Relaxed structures: Fm-3m Au(100) on I4/mcm TiSb2(110)

10 cells of Au(100) on 3 of TiSb2(110), with [01-1] along [001]; the film is strained by −0.5% and −2.6% in the plane and +2.4% along its normal. The learned potential PET-MAD placed the film on the substrate, for up to three pairs of terminations. DFT then relaxed up to 6 Å on each side of the interface, with the rest of the substrate held and the rest of the film rigid, and the same atoms of each slab alone.

The interface (Au60Sb36Ti18), relaxed in r2SCAN+rVV10:
114
Lattice="3.0215 4.9327 0 -13.5898 4.9327 0 0 0 38.4" pbc="T T F"
Sb -0.728 0.448 6.688
Sb -3.313 2.032 6.69
Sb -8.78 5.381 6.688
Sb -3.243 5.381 6.688
Sb -11.365 6.965 6.69
Sb -5.828 6.965 6.69
Sb -6.031 3.709 7.979
Sb -0.494 3.709 7.979
Sb -8.546 8.642 7.979
Ti 0.753 1.233 9.065
Ti -8.807 3.698 9.065
Ti -3.27 3.698 9.065
Ti -7.299 6.166 9.065
Ti -1.762 6.166 9.065
Ti -11.322 8.631 9.065
Sb -2.012 1.234 9.906
Sb -10.065 6.167 9.906
Sb -4.528 6.167 9.906
Sb -4.816 2.95 11.393
Sb 0.721 2.95 11.393
Sb -7.263 4.449 11.393
Sb -1.726 4.449 11.393
Sb -7.332 7.883 11.393
Sb -9.778 9.381 11.393
Sb -2.013 1.233 12.827
Sb -10.066 6.166 12.827
Sb -4.529 6.166 12.827
Ti 0.755 1.233 13.754
Ti -8.808 3.7 13.754
Ti -3.271 3.699 13.754
Ti 2.266 3.7 13.754
Ti -7.297 6.166 13.754
Ti -1.76 6.166 13.754
Sb -6.038 3.694 14.665
Sb -0.504 3.697 14.731
Sb -8.56 8.633 14.661
Sb -0.773 0.48 16.117
Sb -3.25 1.994 16.117
Sb -8.836 5.426 16.077
Sb -3.291 5.417 16.104
Sb -11.29 6.937 16.108
Sb -5.746 6.927 16.075
Sb -6.056 3.696 17.567
Sb -8.55 8.619 17.559
Sb -0.486 3.73 17.744
Ti -8.81 3.734 18.419
Ti -7.267 6.183 18.417
Ti -3.307 3.75 18.497
Ti -12.778 6.163 18.49
Ti -1.797 6.208 18.512
Ti -11.264 8.624 18.527
Sb -1.993 1.267 19.172
Sb -10.024 6.145 19.2
Sb -4.573 6.194 19.187
Au -11.573 4.304 20.519
Au -5.531 4.031 20.57
Au 0.701 3.064 20.742
Au -1.689 4.531 20.764
Au -7.986 5.169 20.965
Au -6.406 7.59 20.961
Au -3.491 2.298 21.14
Au -0.423 0.44 21.168
Au -3.486 6.561 21.511
Au -10.281 7.32 21.501
Au -1.166 2.684 23.043
Au 0.34 5.134 23
Au -9.867 4.93 23.14
Au -5.779 5.833 23.16
Au -7.408 3.525 23.279
Au -3.369 4.383 23.276
Au -12.244 6.425 23.285
Au -8.166 7.357 23.262
Au -4.84 1.986 23.536
Au -10.688 8.948 23.551
Au -6.28 7.874 25.346
Au -0.57 1.018 25.423
Au -2.921 2.459 25.42
Au 0.911 3.446 25.389
Au -5.392 3.989 25.413
Au -11.671 4.442 25.414
Au -1.436 4.885 25.383
Au -7.812 5.422 25.355
Au -3.883 6.411 25.387
Au -10.203 6.885 25.387
Au -4.924 1.975 27.487
Au -0.997 2.962 27.487
Au -7.34 3.455 27.487
Au -3.413 4.441 27.487
Au -9.756 4.935 27.487
Au 0.513 5.428 27.487
Au -5.829 5.921 27.487
Au -12.171 6.414 27.487
Au -8.245 7.401 27.487
Au -10.661 8.881 27.487
Au -0.552 0.979 29.607
Au -2.967 2.458 29.607
Au 0.959 3.445 29.607
Au -5.383 3.938 29.607
Au -11.725 4.431 29.607
Au -1.457 4.925 29.607
Au -7.799 5.418 29.607
Au -3.872 6.404 29.607
Au -10.215 6.898 29.607
Au -6.288 7.884 29.607
Au -4.929 1.966 31.709
Au -1.003 2.952 31.709
Au -7.345 3.446 31.709
Au -3.418 4.432 31.709
Au -9.761 4.925 31.709
Au 0.508 5.419 31.709
Au -5.834 5.912 31.709
Au -12.177 6.405 31.709
Au -8.25 7.392 31.709
Au -10.666 8.871 31.709

The strained slab of Fm-3m Au(100) alone (Au60), relaxed in r2SCAN+rVV10:
60
Lattice="3.0215 4.9327 0 -13.5898 4.9327 0 0 0 24" pbc="T T F"
Au -0.552 0.984 6.785
Au -2.968 2.464 6.785
Au 0.958 3.451 6.785
Au -5.384 3.944 6.785
Au -11.726 4.437 6.785
Au -1.457 4.931 6.785
Au -7.8 5.424 6.785
Au -3.873 6.41 6.785
Au -10.216 6.904 6.785
Au -6.289 7.89 6.785
Au -4.932 1.971 8.857
Au -1.006 2.958 8.857
Au -7.348 3.451 8.857
Au -3.421 4.438 8.857
Au -9.764 4.931 8.857
Au 0.505 5.424 8.857
Au -5.837 5.917 8.857
Au -12.18 6.411 8.857
Au -8.253 7.397 8.857
Au -10.669 8.877 8.857
Au -0.552 0.986 10.953
Au -2.968 2.465 10.953
Au 0.958 3.452 10.953
Au -5.384 3.945 10.953
Au -11.726 4.438 10.953
Au -1.457 4.932 10.953
Au -7.8 5.425 10.953
Au -3.873 6.411 10.953
Au -10.216 6.905 10.953
Au -6.289 7.891 10.953
Au -4.93 1.972 13.052
Au -1.003 2.959 13.052
Au -7.346 3.452 13.052
Au -3.419 4.438 13.052
Au -9.761 4.932 13.052
Au 0.508 5.425 13.052
Au -5.835 5.918 13.052
Au -12.177 6.412 13.052
Au -8.251 7.398 13.052
Au -10.666 8.878 13.052
Au -0.557 0.976 15.172
Au -2.973 2.456 15.172
Au 0.954 3.442 15.172
Au -5.389 3.935 15.172
Au -11.731 4.429 15.172
Au -1.462 4.922 15.172
Au -7.805 5.415 15.172
Au -3.878 6.402 15.172
Au -10.22 6.895 15.172
Au -6.294 7.882 15.172
Au -4.935 1.963 17.274
Au -1.008 2.949 17.274
Au -7.351 3.443 17.274
Au -3.424 4.429 17.274
Au -9.766 4.923 17.274
Au 0.502 5.416 17.274
Au -5.84 5.909 17.274
Au -12.182 6.402 17.274
Au -8.256 7.389 17.274
Au -10.672 8.869 17.274

The interface (Au60Sb36Ti18), relaxed in r2SCAN+rVV10:
114
Lattice="3.0215 4.9327 0 -13.5898 4.9327 0 0 0 40.32" pbc="T T F"
Sb -2.019 1.229 7.389
Sb -10.072 6.162 7.389
Sb -4.534 6.162 7.389
Ti 0.752 1.236 8.419
Ti -8.807 3.7 8.417
Ti -3.27 3.7 8.417
Ti 2.267 3.7 8.417
Ti -7.3 6.169 8.419
Ti -1.763 6.169 8.419
Sb -6.038 3.705 8.918
Sb -0.501 3.705 8.918
Sb -8.554 8.638 8.918
Sb -0.799 0.496 10.687
Sb -3.225 1.982 10.686
Sb -8.852 5.428 10.687
Sb -3.315 5.428 10.687
Sb -11.278 6.915 10.686
Sb -5.741 6.915 10.686
Sb -6.039 3.702 12.066
Sb -0.501 3.702 12.066
Sb -8.554 8.635 12.066
Ti 0.755 1.233 13.009
Ti -8.808 3.7 13.009
Ti -3.271 3.699 13.009
Ti 2.266 3.699 13.009
Ti -7.297 6.166 13.009
Ti -1.76 6.166 13.009
Sb -2.013 1.233 13.936
Sb -10.066 6.166 13.936
Sb -4.529 6.166 13.936
Sb -4.817 2.949 15.342
Sb -7.265 4.449 15.343
Sb 0.727 2.945 15.373
Sb -1.711 4.439 15.355
Sb -7.349 7.89 15.356
Sb -9.787 9.384 15.373
Sb -4.531 6.165 16.809
Sb -2.014 1.232 16.855
Sb -10.069 6.164 16.858
Ti 0.754 1.23 17.742
Ti -8.821 3.698 17.682
Ti -3.264 3.698 17.68
Ti 2.266 3.696 17.745
Ti -7.305 6.171 17.683
Ti -1.758 6.158 17.681
Sb -6.04 3.696 18.692
Sb -0.512 3.701 18.974
Sb -8.55 8.633 18.984
Sb -3.307 5.414 19.924
Sb -5.753 6.913 19.922
Sb -0.808 0.49 19.98
Sb -3.398 2.082 20.015
Sb -8.675 5.309 20.02
Sb -11.285 6.909 19.992
Au -0.86 3.917 21.862
Au -8.263 8.436 21.883
Au -4.911 2.994 22.27
Au -7.241 4.419 22.289
Au -2.482 1.516 22.517
Au 1.434 2.496 22.457
Au 3.011 4.918 22.461
Au -3.236 5.357 22.538
Au -9.682 5.912 22.491
Au -5.89 6.984 22.531
Au -0.496 2.015 24.493
Au -6.823 2.488 24.471
Au -2.891 3.457 24.547
Au -9.272 3.959 24.531
Au 0.982 4.435 24.489
Au -5.334 4.924 24.471
Au -11.662 5.397 24.488
Au -1.387 5.909 24.544
Au -7.753 6.439 24.531
Au -10.123 7.909 24.487
Au -2.45 1.478 26.606
Au 1.469 2.473 26.588
Au -4.881 2.969 26.611
Au -0.941 3.949 26.632
Au -7.284 4.444 26.605
Au 2.982 4.935 26.588
Au -3.371 5.437 26.597
Au -9.71 5.931 26.602
Au -5.774 6.91 26.592
Au -8.198 8.394 26.628
Au -0.496 1.978 28.696
Au -2.911 3.457 28.696
Au -9.254 3.951 28.696
Au 1.015 4.444 28.696
Au -5.327 4.937 28.696
Au -11.669 5.431 28.696
Au -1.401 5.924 28.696
Au -7.743 6.417 28.696
Au -3.816 7.403 28.696
Au -10.159 7.897 28.696
Au -2.465 1.475 30.816
Au 1.461 2.461 30.816
Au -4.881 2.954 30.816
Au -0.955 3.941 30.816
Au -7.297 4.434 30.816
Au 2.972 4.927 30.816
Au -3.37 5.421 30.816
Au -9.713 5.914 30.816
Au -5.786 6.9 30.816
Au -8.202 8.38 30.816
Au -0.501 1.968 32.918
Au -2.916 3.448 32.918
Au -9.259 3.941 32.918
Au 1.01 4.435 32.918
Au -5.332 4.928 32.918
Au -11.675 5.421 32.918
Au -1.406 5.914 32.918
Au -7.748 6.408 32.918
Au -3.821 7.394 32.918
Au -10.164 7.888 32.918
